Relaxed structures from a DFT study of interstitial N at the coincidence interface of Si-terminated CoSi2(111) with N-terminated WC-type TaN(0001)

They can include metastable forms and reference structures, such as a clean host or a free molecule. Learned potentials proposed many of the starting structures, and made any amorphous part.

A periodic cell (Co35N49Si70Ta36), relaxed in r2SCAN with the first 45 atoms held:
190
Lattice="9.3964 3.255 0 -7.5171 6.51 0 -0.7754 0.2275 25.0582" pbc="T T T"
Ta 1.243 6.477 20.294
Ta -1.62 7.061 20.345
Ta -4.402 7.584 20.32
Ta 0.317 9.251 20.282
Ta 0.34 1.654 20.4
Ta -2.516 2.176 20.389
Ta 5.021 3.206 20.403
Ta 2.19 3.766 20.399
Ta -0.641 4.386 20.411
Ta -3.502 4.877 20.402
Ta -6.312 5.417 20.385
Ta 4.037 5.917 20.4
N -1.221 1.073 21.616
N 5.325 4.849 21.649
N 1.466 8.096 21.562
N -2.223 3.815 21.657
N -5.101 4.271 21.656
N -0.349 6.086 21.668
N -5.903 7.038 21.727
N -1.121 8.677 21.718
N 3.455 2.626 21.77
N 0.604 3.313 21.799
N 2.375 5.402 21.755
N -3.159 6.54 21.75
Si 0.085 7.573 22.545
Si -4.241 7.507 22.83
Si 1.646 4.193 22.98
Si -0.588 0.895 23.198
Si -2.207 4.074 23.346
Si 5.314 4.475 23.313
Si 3.679 7.435 23.266
Co -2.213 6.383 23.612
Co -6.064 6.495 23.664
Co 6.92 2.899 23.793
Co 3.489 3.047 23.754
Co 1.75 6.306 23.801
Co -0.223 3.015 23.899
Co -4.011 3.235 24.411
Si -0.274 5.268 24.539
Si -4.089 5.486 24.519
Si 1.522 8.485 24.531
Si -2.158 1.924 24.7
Si 1.625 2.029 24.684
Si 3.479 5.184 24.723
Si -2.314 8.387 24.719
Si -1.399 6.027 0.981
Si 2.325 6.045 1.027
Si -5.23 6.065 0.983
Si 0.394 9.255 1.043
Si 0.453 2.779 1.103
Si 4.189 2.786 1.09
Si 6.035 5.928 1.451
Co -3.316 4.914 1.684
Co 0.438 4.958 1.775
Co 2.303 8.221 1.752
Co -1.432 1.644 1.886
Co 2.327 1.67 1.857
Co 4.135 4.912 1.925
Co -1.477 8.163 1.863
Si 0.452 0.591 2.627
Si 2.262 3.837 2.644
Si -1.422 3.866 2.608
Si -3.341 7.066 2.6
Si 0.437 7.116 2.568
Si 4.148 7.144 2.6
Si 6.053 3.79 2.689
Si -3.352 4.93 4.06
Si 0.408 4.926 4.103
Si 2.302 8.209 4.09
Si -1.485 1.653 4.178
Si 2.277 1.681 4.151
Si 4.137 4.917 4.195
Si -1.482 8.193 4.157
Co 0.437 7.115 4.84
Co 0.405 0.601 4.935
Co -1.488 3.828 4.884
Co 2.257 3.829 4.94
Co -3.374 7.099 4.88
Co 4.179 7.115 4.873
Co 6.012 3.851 4.973
Si -1.458 6.025 5.522
Si 2.291 6.026 5.636
Si 0.384 2.758 5.719
Si 4.141 2.759 5.719
Si -5.25 6.012 5.666
Si 6.028 6.015 5.718
Si 0.393 9.274 5.65
Si -1.503 3.803 7.149
Si 4.134 7.065 7.138
Si -3.416 7.157 7.144
Si 0.432 7.158 7.111
Si 0.37 0.614 7.222
Si 2.268 3.837 7.201
Si 5.988 3.855 7.245
Co -1.481 6.091 7.76
Co 2.308 6.012 7.948
Co -5.281 5.948 7.989
Co 0.371 9.293 7.953
Co 0.347 2.807 8.101
Co 4.101 2.759 8.11
Co 5.978 6.023 8.134
Si -3.297 4.998 8.325
Si 0.366 5.029 8.418
Si 2.24 1.632 8.638
Si -1.495 8.163 8.722
Si -1.539 1.645 8.819
Si 2.178 8.124 8.758
Si 4.088 4.91 8.859
Si -1.564 5.904 10.025
Si 2.171 5.853 10.218
Si 0.327 9.226 10.169
Si -5.625 5.95 10.277
N 1.78 1.235 10.357
Si 0.335 2.291 10.364
Si 4.296 2.779 10.359
Co -3.618 4.876 10.446
Si 5.911 5.782 10.402
Co 0.227 4.5 10.524
Co 1.925 7.944 11.139
Co -1.396 8.041 11.06
Co -1.545 1.463 11.201
Co 3.991 4.936 11.442
Si -1.802 3.827 11.56
Si -3.252 6.738 11.629
Si 4.096 7.194 11.638
Si 0.142 6.438 11.663
Co 2.828 2.011 11.774
Si 6.031 3.657 12.021
Si 1.642 4.032 12.128
Si -7.499 6.589 12.336
N -1.274 8.751 13.121
N -1.228 1.06 13.18
N -2.142 3.821 13.249
N 5.283 4.759 13.175
N 2.448 5.254 13.187
N -6.062 7.074 13.198
N 1.602 8.234 13.156
N -5.037 4.302 13.285
N -0.288 6.013 13.274
N -3.127 6.455 13.299
N 3.401 2.679 13.378
N 0.658 3.287 13.366
Ta -2.511 2.162 14.515
Ta -3.457 4.846 14.542
Ta 4.064 5.905 14.522
Ta 1.279 6.536 14.52
Ta -1.57 7.075 14.528
Ta -4.431 7.558 14.545
Ta 0.285 9.213 14.539
Ta 0.296 1.669 14.597
Ta 4.97 3.216 14.585
Ta -0.622 4.367 14.571
Ta -6.255 5.406 14.568
Ta 2.198 3.773 14.687
N -1.276 1.093 16.025
N -2.204 3.786 16.019
N -5.022 4.308 16.018
N 5.312 4.872 16.026
N 2.509 5.427 16.045
N -0.314 5.98 16.011
N -3.147 6.496 16.012
N -5.976 7.051 16.042
N 1.562 8.135 16.012
N -1.264 8.673 16.024
N 3.437 2.68 16.075
N 0.606 3.263 16.087
Ta 1.243 6.506 17.437
Ta -1.583 7.045 17.441
Ta 0.301 9.223 17.435
Ta 0.294 1.629 17.483
Ta -2.522 2.171 17.463
Ta 5.003 3.248 17.476
Ta 2.181 3.79 17.505
Ta -0.649 4.341 17.479
Ta -3.463 4.868 17.463
Ta -6.276 5.414 17.457
Ta 4.064 5.956 17.47
Ta -4.401 7.577 17.461
N 1.554 8.132 18.848
N -1.258 1.104 18.887
N 3.444 2.703 18.91
N 0.609 3.268 18.928
N -2.213 3.807 18.921
N -5.041 4.325 18.912
N 5.315 4.865 18.917
N 2.495 5.407 18.895
N -0.339 5.974 18.873
N -3.154 6.491 18.885
N -5.977 7.04 18.9
N -1.264 8.672 18.872

A periodic cell (Co35N49Si70Ta36), relaxed in r2SCAN with the first 45 atoms held:
190
Lattice="9.3964 3.255 0 -7.5171 6.51 0 -0.7754 0.2275 25.0582" pbc="T T T"
Ta 1.243 6.477 20.294
Ta -1.62 7.061 20.345
Ta -4.402 7.584 20.32
Ta 0.317 9.251 20.282
Ta 0.34 1.654 20.4
Ta -2.516 2.176 20.389
Ta 5.021 3.206 20.403
Ta 2.19 3.766 20.399
Ta -0.641 4.386 20.411
Ta -3.502 4.877 20.402
Ta -6.312 5.417 20.385
Ta 4.037 5.917 20.4
N -1.221 1.073 21.616
N 5.325 4.849 21.649
N 1.466 8.096 21.562
N -2.223 3.815 21.657
N -5.101 4.271 21.656
N -0.349 6.086 21.668
N -5.903 7.038 21.727
N -1.121 8.677 21.718
N 3.455 2.626 21.77
N 0.604 3.313 21.799
N 2.375 5.402 21.755
N -3.159 6.54 21.75
Si 0.085 7.573 22.545
Si -4.241 7.507 22.83
Si 1.646 4.193 22.98
Si -0.588 0.895 23.198
Si -2.207 4.074 23.346
Si 5.314 4.475 23.313
Si 3.679 7.435 23.266
Co -2.213 6.383 23.612
Co -6.064 6.495 23.664
Co 6.92 2.899 23.793
Co 3.489 3.047 23.754
Co 1.75 6.306 23.801
Co -0.223 3.015 23.899
Co -4.011 3.235 24.411
Si -0.274 5.268 24.539
Si -4.089 5.486 24.519
Si 1.522 8.485 24.531
Si -2.158 1.924 24.7
Si 1.625 2.029 24.684
Si 3.479 5.184 24.723
Si -2.314 8.387 24.719
Si -5.219 6.033 0.986
Si -1.389 5.994 0.98
Si 2.338 6.012 1.03
Si 0.409 9.218 1.043
Si 0.47 2.74 1.106
Si 4.203 2.756 1.09
Si 6.064 5.878 1.446
Co -3.305 4.864 1.682
Co 0.452 4.922 1.777
Co 2.322 8.181 1.757
Co -1.401 1.595 1.891
Co 2.347 1.633 1.857
Co 4.155 4.879 1.926
Co -1.464 8.118 1.863
Si 0.481 0.542 2.64
Si -1.399 3.817 2.603
Si 2.284 3.795 2.64
Si -3.325 7.009 2.599
Si 0.454 7.074 2.578
Si 4.166 7.094 2.624
Si 6.076 3.74 2.677
Si 2.314 1.597 4.149
Si -3.324 4.829 4.072
Si 0.446 4.853 4.109
Si 2.329 8.134 4.096
Si -1.432 1.564 4.18
Si 4.176 4.844 4.2
Si -1.45 8.098 4.155
Co -1.432 3.736 4.884
Co 2.298 3.753 4.932
Co 6.06 3.761 4.944
Co -3.351 6.982 4.872
Co 0.476 7.03 4.859
Co 4.184 7.034 4.92
Co 0.456 0.506 4.951
Si -1.429 5.938 5.536
Si 4.19 2.647 5.668
Si 0.447 2.655 5.724
Si -5.214 5.921 5.737
Si 2.316 5.927 5.683
Si 6.06 5.927 5.677
Si 0.436 9.19 5.659
Si -1.43 3.657 7.145
Si -3.361 7.008 7.139
Si 0.473 7.058 7.133
Si 0.451 0.484 7.234
Si 2.347 3.68 7.19
Si 6.054 3.733 7.208
Si 4.139 6.962 7.201
Co -1.404 5.939 7.788
Co 4.196 2.595 7.991
Co 6.053 5.915 8.027
Co 0.432 9.187 7.96
Co 0.482 2.615 8.129
Co 2.303 5.842 8.05
Co -5.23 5.855 8.141
Si -3.238 4.853 8.333
Si 0.365 4.835 8.365
Si 4.192 4.746 8.72
Si -1.435 8.059 8.697
Si -1.491 1.556 8.792
Si 2.214 8.054 8.801
Si 2.365 1.533 8.858
Si -1.657 5.87 9.995
Co 1.381 4.094 10.209
Si 0.28 9.205 10.188
Si 4.235 2.555 10.286
Si 5.965 5.708 10.309
Si 2.365 6.045 10.298
Si 0.354 2.164 10.381
Co -3.587 4.745 10.438
Si -5.532 5.957 10.409
N -0.45 4.81 10.903
Co 4.034 4.725 10.965
Co -1.392 7.93 11.026
Co -1.553 1.473 11.184
Co 1.837 7.929 11.202
Co 2.377 1.565 11.285
Si -1.77 3.748 11.591
Si -3.34 6.689 11.576
Si 4.131 7.071 11.639
Si 0.113 6.325 11.69
Si 5.929 3.688 11.971
Si 2.069 3.838 12.315
Si -7.486 6.635 12.287
N -1.295 8.789 13.084
N -1.209 1.089 13.169
N 3.272 2.781 13.238
N 5.317 4.797 13.225
N -6.062 7.119 13.165
N 1.589 8.27 13.169
N 0.681 3.348 13.346
N -2.138 3.837 13.261
N -5.043 4.284 13.272
N 2.448 5.312 13.316
N -0.275 6.017 13.307
N -3.17 6.508 13.26
Ta -2.516 2.173 14.512
Ta 4.936 3.228 14.547
Ta -3.459 4.88 14.528
Ta -6.248 5.433 14.548
Ta 4.06 5.926 14.545
Ta 1.279 6.571 14.541
Ta -1.587 7.099 14.506
Ta -4.443 7.607 14.513
Ta 0.272 9.239 14.519
Ta 0.299 1.698 14.582
Ta -0.625 4.385 14.567
Ta 2.169 3.805 14.755
N -1.278 1.106 16.018
N -2.21 3.803 16.015
N -5.023 4.331 16.017
N 5.31 4.876 16.026
N -0.321 5.999 16.01
N -3.155 6.517 15.992
N -5.976 7.071 16.028
N 1.559 8.162 16.01
N -1.279 8.691 16.003
N 3.43 2.694 16.078
N 0.592 3.273 16.101
N 2.504 5.454 16.078
Ta 1.236 6.524 17.444
Ta -1.59 7.058 17.432
Ta 0.295 9.237 17.427
Ta 0.29 1.636 17.481
Ta -2.525 2.182 17.461
Ta 4.999 3.258 17.468
Ta 2.177 3.802 17.523
Ta -0.656 4.354 17.48
Ta -3.466 4.882 17.456
Ta -6.278 5.429 17.451
Ta 4.064 5.971 17.477
Ta -4.404 7.588 17.451
N 1.552 8.143 18.846
N -1.261 1.109 18.885
N 3.444 2.706 18.909
N 0.604 3.272 18.931
N -2.217 3.813 18.92
N -5.042 4.335 18.911
N 5.314 4.87 18.917
N 2.496 5.417 18.9
N -0.343 5.983 18.872
N -3.156 6.499 18.881
N -5.978 7.048 18.897
N -1.268 8.678 18.867

A periodic cell (Co35N48Si70Ta36), relaxed in r2SCAN with the first 45 atoms held:
189
Lattice="9.3964 3.255 0 -7.5171 6.51 0 -0.7754 0.2275 25.0582" pbc="T T T"
Ta 1.243 6.477 20.294
Ta -1.62 7.061 20.345
Ta -4.402 7.584 20.32
Ta 0.317 9.251 20.282
Ta 0.34 1.654 20.4
Ta -2.516 2.176 20.389
Ta 5.021 3.206 20.403
Ta 2.19 3.766 20.399
Ta -0.641 4.386 20.411
Ta -3.502 4.877 20.402
Ta -6.312 5.417 20.385
Ta 4.037 5.917 20.4
N -1.221 1.073 21.616
N 5.325 4.849 21.649
N 1.466 8.096 21.562
N -2.223 3.815 21.657
N -5.101 4.271 21.656
N -0.349 6.086 21.668
N -5.903 7.038 21.727
N -1.121 8.677 21.718
N 3.455 2.626 21.77
N 0.604 3.313 21.799
N 2.375 5.402 21.755
N -3.159 6.54 21.75
Si 0.085 7.573 22.545
Si -4.241 7.507 22.83
Si 1.646 4.193 22.98
Si -0.588 0.895 23.198
Si -2.207 4.074 23.346
Si 5.314 4.475 23.313
Si 3.679 7.435 23.266
Co -2.213 6.383 23.612
Co -6.064 6.495 23.664
Co 6.92 2.899 23.793
Co 3.489 3.047 23.754
Co 1.75 6.306 23.801
Co -0.223 3.015 23.899
Co -4.011 3.235 24.411
Si -0.274 5.268 24.539
Si -4.089 5.486 24.519
Si 1.522 8.485 24.531
Si -2.158 1.924 24.7
Si 1.625 2.029 24.684
Si 3.479 5.184 24.723
Si -2.314 8.387 24.719
Si -5.244 6.029 0.993
Si -1.415 5.998 0.99
Si 2.311 6.011 1.034
Si 0.447 2.74 1.113
Si 4.183 2.753 1.097
Si 0.379 9.219 1.053
Si 6.022 5.883 1.453
Co -3.335 4.872 1.699
Co 0.419 4.923 1.782
Co 2.285 8.179 1.77
Co -1.439 1.604 1.899
Co 2.323 1.626 1.87
Co 4.121 4.876 1.938
Co -1.494 8.119 1.88
Si 0.442 0.543 2.648
Si -1.438 3.824 2.628
Si 2.245 3.793 2.644
Si -3.356 7.011 2.649
Si 0.414 7.068 2.62
Si 4.128 7.096 2.638
Si 6.038 3.74 2.704
Si -3.379 4.841 4.105
Si 0.379 4.86 4.12
Si 2.259 8.127 4.122
Si -1.517 1.573 4.201
Si 2.262 1.584 4.173
Si 4.115 4.831 4.216
Si -1.503 8.08 4.184
Co 2.227 3.748 4.924
Co -1.497 3.756 4.913
Co -3.391 6.989 4.946
Co 0.403 7.014 4.921
Co 4.12 7.021 4.931
Co 0.371 0.513 4.955
Co 5.984 3.738 4.985
Si 4.101 2.647 5.736
Si 0.358 2.664 5.745
Si -5.284 5.923 5.718
Si -1.494 5.924 5.675
Si 2.247 5.915 5.719
Si 6.008 5.927 5.694
Si 0.37 9.175 5.694
Si 0.321 0.494 7.246
Si -1.508 3.714 7.197
Si 2.207 3.699 7.157
Si 4.078 6.941 7.224
Si -3.456 7 7.235
Si 0.37 6.99 7.202
Si 5.952 3.696 7.257
Co -5.359 5.851 8.036
Co -1.53 5.925 7.975
Co 6.023 5.882 8.004
Co 0.326 9.142 7.999
Co 3.997 2.648 8.116
Co 0.383 2.66 8.144
Co 2.203 5.791 8.085
Si -3.423 4.812 8.527
Si 0.274 4.832 8.695
Si 4.168 4.827 8.737
Si -1.53 1.527 8.821
Si 2.163 8.012 8.804
Si -1.581 8.083 8.801
Si 2.199 1.438 8.87
Co 2.046 3.689 9.891
Si -1.568 5.882 10.22
Si 0.274 9.142 10.238
Si 5.956 5.747 10.305
Si -5.478 5.846 10.333
Si 2.187 5.926 10.335
Si 0.241 2.478 10.425
Si 4.128 2.559 10.403
Co -3.461 4.76 10.683
Co 4.032 4.797 10.97
Co -1.498 8.054 11.144
Co -1.547 1.434 11.201
Co 2.187 1.443 11.226
Co 1.967 7.944 11.177
Si -1.738 3.679 11.609
Si -3.418 6.812 11.597
Si 4.115 7.032 11.63
Si 0.157 6.579 11.651
Si 5.915 3.727 11.974
Si -7.435 6.642 12.243
Si 2.147 3.8 12.26
N -6.024 7.123 13.148
N 1.619 8.268 13.137
N -1.279 8.797 13.108
N -1.181 1.077 13.155
N -0.238 6.023 13.219
N 3.316 2.808 13.271
N 0.724 3.349 13.28
N -2.135 3.817 13.26
N -5.014 4.284 13.255
N 5.345 4.801 13.252
N 2.479 5.313 13.27
N -3.173 6.531 13.259
Ta -2.491 2.175 14.517
Ta -0.597 4.393 14.526
Ta -3.438 4.887 14.52
Ta -6.231 5.435 14.532
Ta 4.081 5.932 14.535
Ta 1.298 6.552 14.514
Ta -1.567 7.092 14.48
Ta -4.427 7.616 14.516
Ta 0.303 9.236 14.505
Ta 0.316 1.702 14.558
Ta 4.96 3.231 14.563
Ta 2.184 3.816 14.732
N -1.26 1.106 16.01
N -2.193 3.807 16.005
N -5.008 4.335 16.008
N 5.325 4.879 16.028
N -0.307 5.996 15.989
N -3.14 6.52 15.985
N -5.964 7.073 16.02
N 1.575 8.16 15.994
N -1.261 8.686 15.994
N 3.441 2.702 16.076
N 0.602 3.278 16.08
N 2.517 5.456 16.065
Ta -6.269 5.43 17.443
Ta 1.246 6.525 17.433
Ta -1.578 7.058 17.423
Ta -4.395 7.59 17.448
Ta 0.307 9.236 17.42
Ta 0.3 1.639 17.471
Ta -2.514 2.183 17.458
Ta 5.009 3.259 17.469
Ta 2.184 3.804 17.513
Ta -0.646 4.356 17.466
Ta -3.456 4.884 17.451
Ta 4.073 5.973 17.472
N 1.558 8.142 18.842
N -1.253 1.109 18.881
N 3.447 2.708 18.907
N 0.609 3.273 18.925
N -2.21 3.814 18.916
N -5.037 4.336 18.908
N 5.319 4.872 18.915
N 2.499 5.418 18.896
N -0.337 5.982 18.866
N -3.151 6.499 18.877
N -5.973 7.049 18.893
N -1.261 8.677 18.864

A periodic cell (Co35N49Si70Ta36), relaxed in r2SCAN with the first 45 atoms held:
190
Lattice="9.3964 3.255 0 -7.5171 6.51 0 -0.7754 0.2275 25.0582" pbc="T T T"
Ta 1.243 6.477 20.294
Ta -1.62 7.061 20.345
Ta -4.402 7.584 20.32
Ta 0.317 9.251 20.282
Ta 0.34 1.654 20.4
Ta -2.516 2.176 20.389
Ta 5.021 3.206 20.403
Ta 2.19 3.766 20.399
Ta -0.641 4.386 20.411
Ta -3.502 4.877 20.402
Ta -6.312 5.417 20.385
Ta 4.037 5.917 20.4
N -1.221 1.073 21.616
N 5.325 4.849 21.649
N 1.466 8.096 21.562
N -2.223 3.815 21.657
N -5.101 4.271 21.656
N -0.349 6.086 21.668
N -5.903 7.038 21.727
N -1.121 8.677 21.718
N 3.455 2.626 21.77
N 0.604 3.313 21.799
N 2.375 5.402 21.755
N -3.159 6.54 21.75
Si 0.085 7.573 22.545
Si -4.241 7.507 22.83
Si 1.646 4.193 22.98
Si -0.588 0.895 23.198
Si -2.207 4.074 23.346
Si 5.314 4.475 23.313
Si 3.679 7.435 23.266
Co -2.213 6.383 23.612
Co -6.064 6.495 23.664
Co 6.92 2.899 23.793
Co 3.489 3.047 23.754
Co 1.75 6.306 23.801
Co -0.223 3.015 23.899
Co -4.011 3.235 24.411
Si -0.274 5.268 24.539
Si -4.089 5.486 24.519
Si 1.522 8.485 24.531
Si -2.158 1.924 24.7
Si 1.625 2.029 24.684
Si 3.479 5.184 24.723
Si -2.314 8.387 24.719
Si -5.21 6.043 0.99
Si -1.379 6.004 0.98
Si 2.346 6.024 1.031
Si 0.41 9.227 1.044
Si 0.481 2.749 1.109
Si 4.21 2.765 1.091
Si 6.079 5.894 1.45
Co -3.288 4.881 1.683
Co 0.467 4.933 1.78
Co 2.322 8.195 1.758
Co -1.39 1.605 1.895
Co 2.362 1.642 1.867
Co 4.166 4.892 1.926
Co -1.459 8.128 1.866
Si 0.496 0.557 2.65
Si -1.382 3.832 2.606
Si -3.312 7.026 2.635
Si 0.461 7.084 2.591
Si 4.18 7.12 2.605
Si 2.298 3.807 2.651
Si 6.087 3.751 2.675
Si -3.287 4.868 4.068
Si 0.466 4.877 4.117
Si 2.34 8.157 4.1
Si -1.413 1.584 4.186
Si 2.348 1.619 4.165
Si 4.199 4.878 4.201
Si -1.434 8.111 4.16
Co -1.41 3.764 4.88
Co 2.328 3.783 4.95
Co 6.074 3.768 4.941
Co -3.312 7.007 4.934
Co 0.48 7.052 4.877
Co 4.222 7.09 4.882
Co 0.484 0.532 4.96
Si -1.397 5.946 5.6
Si 6.08 5.951 5.643
Si 0.473 2.684 5.732
Si 4.21 2.674 5.712
Si 2.356 5.978 5.663
Si 0.462 9.216 5.662
Si -5.185 5.958 5.762
Si -1.408 3.677 7.137
Si 0.483 0.517 7.249
Si 2.395 3.732 7.21
Si 6.071 3.732 7.204
Si -3.298 7.042 7.202
Si 4.191 7.037 7.154
Si 0.5 7.084 7.152
Co -1.365 5.894 7.889
Co 6.042 5.884 7.959
Co 2.396 5.953 7.997
Co 0.456 9.215 7.962
Co 0.474 2.661 8.131
Co 4.209 2.653 8.084
Co -5.176 5.926 8.185
Si 0.551 4.892 8.332
Si -3.243 4.812 8.355
Si -1.403 8.098 8.728
Si -1.464 1.602 8.761
Si 4.185 4.795 8.837
Si 2.262 8.098 8.809
Si 2.389 1.597 8.868
Co -0.39 4.169 10.14
Si -1.691 6.023 10.112
Si 5.972 5.821 10.22
Si 2.423 5.908 10.241
Si 0.357 9.288 10.187
Si 0.587 2.227 10.421
Si 4.268 2.698 10.388
Si -5.526 6.089 10.444
Co -3.646 4.883 10.456
Co -1.49 1.64 11.078
N 1.114 4.95 11.052
Co -1.32 8.029 11.062
Co 1.926 7.987 11.149
Co 4.241 4.915 11.305
Co 2.491 1.727 11.463
Si -2.023 3.87 11.637
Si -3.326 6.796 11.63
Si 4.099 7.194 11.648
Si 0.201 6.348 11.683
Si 6.141 3.701 12
Si 1.896 3.848 12.237
Si -7.499 6.642 12.288
N -1.237 1.09 13.129
N 5.304 4.798 13.129
N -1.272 8.771 13.082
N 3.243 2.721 13.239
N -6.089 7.109 13.19
N 1.592 8.254 13.158
N -2.203 3.831 13.307
N -5.04 4.312 13.296
N 2.474 5.274 13.273
N -0.307 5.996 13.263
N -3.16 6.498 13.294
N 0.64 3.324 13.354
Ta -2.526 2.162 14.521
Ta 4.936 3.22 14.518
Ta 4.052 5.915 14.527
Ta 1.273 6.549 14.514
Ta -1.584 7.085 14.513
Ta -4.449 7.601 14.527
Ta 0.272 9.229 14.517
Ta 0.277 1.692 14.592
Ta -0.639 4.374 14.57
Ta -3.477 4.882 14.563
Ta -6.265 5.426 14.558
Ta 2.167 3.792 14.716
N -1.287 1.098 16.023
N -2.218 3.796 16.024
N -5.034 4.324 16.025
N 5.3 4.87 16.012
N -0.324 5.989 16.005
N -3.157 6.515 16.007
N -5.986 7.067 16.034
N 1.552 8.149 16.003
N -1.282 8.688 15.997
N 3.429 2.689 16.062
N 0.589 3.27 16.092
N 2.502 5.443 16.057
Ta 1.233 6.516 17.436
Ta -1.591 7.055 17.433
Ta 0.291 9.23 17.426
Ta 0.285 1.634 17.482
Ta -2.531 2.176 17.462
Ta 4.995 3.254 17.459
Ta 2.173 3.799 17.511
Ta -0.659 4.35 17.48
Ta -3.471 4.878 17.467
Ta -6.285 5.424 17.454
Ta 4.058 5.964 17.471
Ta -4.408 7.586 17.453
N 1.549 8.137 18.845
N -1.264 1.106 18.884
N 3.442 2.706 18.906
N 0.603 3.271 18.929
N -2.219 3.81 18.922
N -5.046 4.331 18.912
N 5.31 4.867 18.915
N 2.492 5.413 18.896
N -0.343 5.98 18.872
N -3.158 6.498 18.883
N -5.981 7.046 18.898
N -1.27 8.677 18.866

A periodic cell (Co35N49Si70Ta36), relaxed in r2SCAN with the first 45 atoms held:
190
Lattice="9.3964 3.255 0 -7.5171 6.51 0 -0.7754 0.2275 25.0582" pbc="T T T"
Ta 1.243 6.477 20.294
Ta -1.62 7.061 20.345
Ta -4.402 7.584 20.32
Ta 0.317 9.251 20.282
Ta 0.34 1.654 20.4
Ta -2.516 2.176 20.389
Ta 5.021 3.206 20.403
Ta 2.19 3.766 20.399
Ta -0.641 4.386 20.411
Ta -3.502 4.877 20.402
Ta -6.312 5.417 20.385
Ta 4.037 5.917 20.4
N -1.221 1.073 21.616
N 5.325 4.849 21.649
N 1.466 8.096 21.562
N -2.223 3.815 21.657
N -5.101 4.271 21.656
N -0.349 6.086 21.668
N -5.903 7.038 21.727
N -1.121 8.677 21.718
N 3.455 2.626 21.77
N 0.604 3.313 21.799
N 2.375 5.402 21.755
N -3.159 6.54 21.75
Si 0.085 7.573 22.545
Si -4.241 7.507 22.83
Si 1.646 4.193 22.98
Si -0.588 0.895 23.198
Si -2.207 4.074 23.346
Si 5.314 4.475 23.313
Si 3.679 7.435 23.266
Co -2.213 6.383 23.612
Co -6.064 6.495 23.664
Co 6.92 2.899 23.793
Co 3.489 3.047 23.754
Co 1.75 6.306 23.801
Co -0.223 3.015 23.899
Co -4.011 3.235 24.411
Si -0.274 5.268 24.539
Si -4.089 5.486 24.519
Si 1.522 8.485 24.531
Si -2.158 1.924 24.7
Si 1.625 2.029 24.684
Si 3.479 5.184 24.723
Si -2.314 8.387 24.719
Si -5.246 6.041 0.978
Si -1.418 6.01 0.974
Si 2.304 6.021 1.027
Si 0.374 9.238 1.042
Si 0.436 2.756 1.101
Si 4.171 2.766 1.087
Si 6.004 5.897 1.444
Co -3.333 4.884 1.673
Co 2.281 8.198 1.746
Co 0.409 4.935 1.77
Co -1.454 1.624 1.882
Co 2.306 1.641 1.852
Co 4.107 4.884 1.925
Co -1.502 8.14 1.858
Si 0.423 0.563 2.618
Si -1.451 3.835 2.613
Si 2.231 3.807 2.631
Si -3.366 7.03 2.587
Si 0.409 7.091 2.553
Si 4.123 7.119 2.583
Si 6.026 3.761 2.681
Si -3.384 4.874 4.049
Si 2.225 1.62 4.141
Si 0.349 4.88 4.094
Si -1.536 8.145 4.147
Si 2.253 8.163 4.081
Si -1.536 1.609 4.173
Si 4.088 4.854 4.194
Co 0.373 7.066 4.819
Co 4.14 7.064 4.849
Co 0.339 0.55 4.924
Co -1.531 3.774 4.906
Co 2.186 3.767 4.915
Co -3.421 7.03 4.859
Co 5.972 3.797 4.96
Si -1.516 5.976 5.543
Si -5.304 5.968 5.634
Si 2.232 5.978 5.559
Si 0.32 2.69 5.735
Si 4.084 2.689 5.667
Si 5.98 5.957 5.715
Si 0.345 9.211 5.663
Si -3.497 7.073 7.137
Si 0.324 7.067 7.088
Si 4.07 7.051 7.102
Si 0.271 0.543 7.218
Si -1.57 3.716 7.182
Si 2.153 3.707 7.17
Si 5.965 3.752 7.224
Co 2.207 5.945 7.827
Co -1.571 5.988 7.793
Co -5.397 5.94 7.947
Co 4.027 2.687 8.002
Co 0.295 9.165 7.985
Co 5.922 5.941 8.137
Co 0.298 2.681 8.173
Si -3.441 4.943 8.391
Si 0.274 4.916 8.441
Si 4.019 4.852 8.434
Si 2.145 8.071 8.74
Si 2.207 1.545 8.832
Si -1.597 8.062 8.751
Si -1.579 1.502 8.855
Si 1.998 5.886 10
Si -1.581 5.722 10.074
Si -5.427 5.763 10.207
Si 0.25 8.982 10.237
Si 4.122 2.536 10.252
Si 5.871 5.432 10.342
Si 0.33 2.221 10.43
Co -3.466 4.415 10.469
Co 0.315 4.479 10.582
N 4.585 4.175 10.917
Co -1.579 7.884 11.075
Co -1.575 1.266 11.216
Co 2.339 1.298 11.166
Co 2.014 7.807 11.154
Si -1.689 3.582 11.587
Si -3.372 6.451 11.566
Si 0.138 6.469 11.649
Co 3.098 5.212 11.671
Si 4.206 7.145 11.709
Si 1.976 3.274 12.13
Si 5.903 3.657 12.088
Si -7.423 6.569 12.251
N 1.644 8.247 13.148
N -1.314 8.746 13.117
N -1.191 1.032 13.174
N -6.019 7.071 13.167
N 3.333 2.746 13.295
N 0.708 3.273 13.337
N -2.097 3.782 13.258
N -4.979 4.348 13.333
N 5.408 4.802 13.336
N -0.24 6.024 13.267
N -3.167 6.473 13.264
N 2.507 5.442 13.385
Ta -1.581 7.081 14.5
Ta -4.421 7.589 14.53
Ta 0.296 9.212 14.516
Ta 0.315 1.659 14.581
Ta -2.467 2.167 14.553
Ta 4.946 3.222 14.592
Ta -0.587 4.379 14.55
Ta -3.405 4.867 14.554
Ta -6.231 5.425 14.572
Ta 4.113 5.932 14.559
Ta 1.274 6.559 14.555
Ta 2.19 3.828 14.687
N -1.255 1.089 16.029
N -2.177 3.795 16.03
N -5.001 4.327 16.034
N -0.312 5.986 16.012
N -3.137 6.508 16.003
N -5.959 7.061 16.038
N 1.57 8.158 16.02
N -1.266 8.678 16.01
N 3.43 2.698 16.075
N 0.619 3.268 16.083
N 5.331 4.869 16.053
N 2.52 5.449 16.073
Ta 1.247 6.518 17.446
Ta -1.579 7.051 17.436
Ta 0.305 9.23 17.432
Ta 0.304 1.634 17.48
Ta -2.509 2.176 17.474
Ta 5.007 3.252 17.479
Ta 2.188 3.8 17.508
Ta -0.639 4.348 17.476
Ta -3.451 4.877 17.468
Ta -6.267 5.425 17.46
Ta 4.075 5.966 17.487
Ta -4.394 7.585 17.454
N 1.558 8.139 18.849
N -1.25 1.106 18.888
N 3.445 2.705 18.909
N 0.614 3.27 18.927
N -2.206 3.811 18.922
N -5.035 4.332 18.916
N 5.32 4.868 18.921
N 2.499 5.412 18.9
N -0.337 5.979 18.872
N -3.151 6.496 18.884
N -5.971 7.046 18.9
N -1.261 8.674 18.87
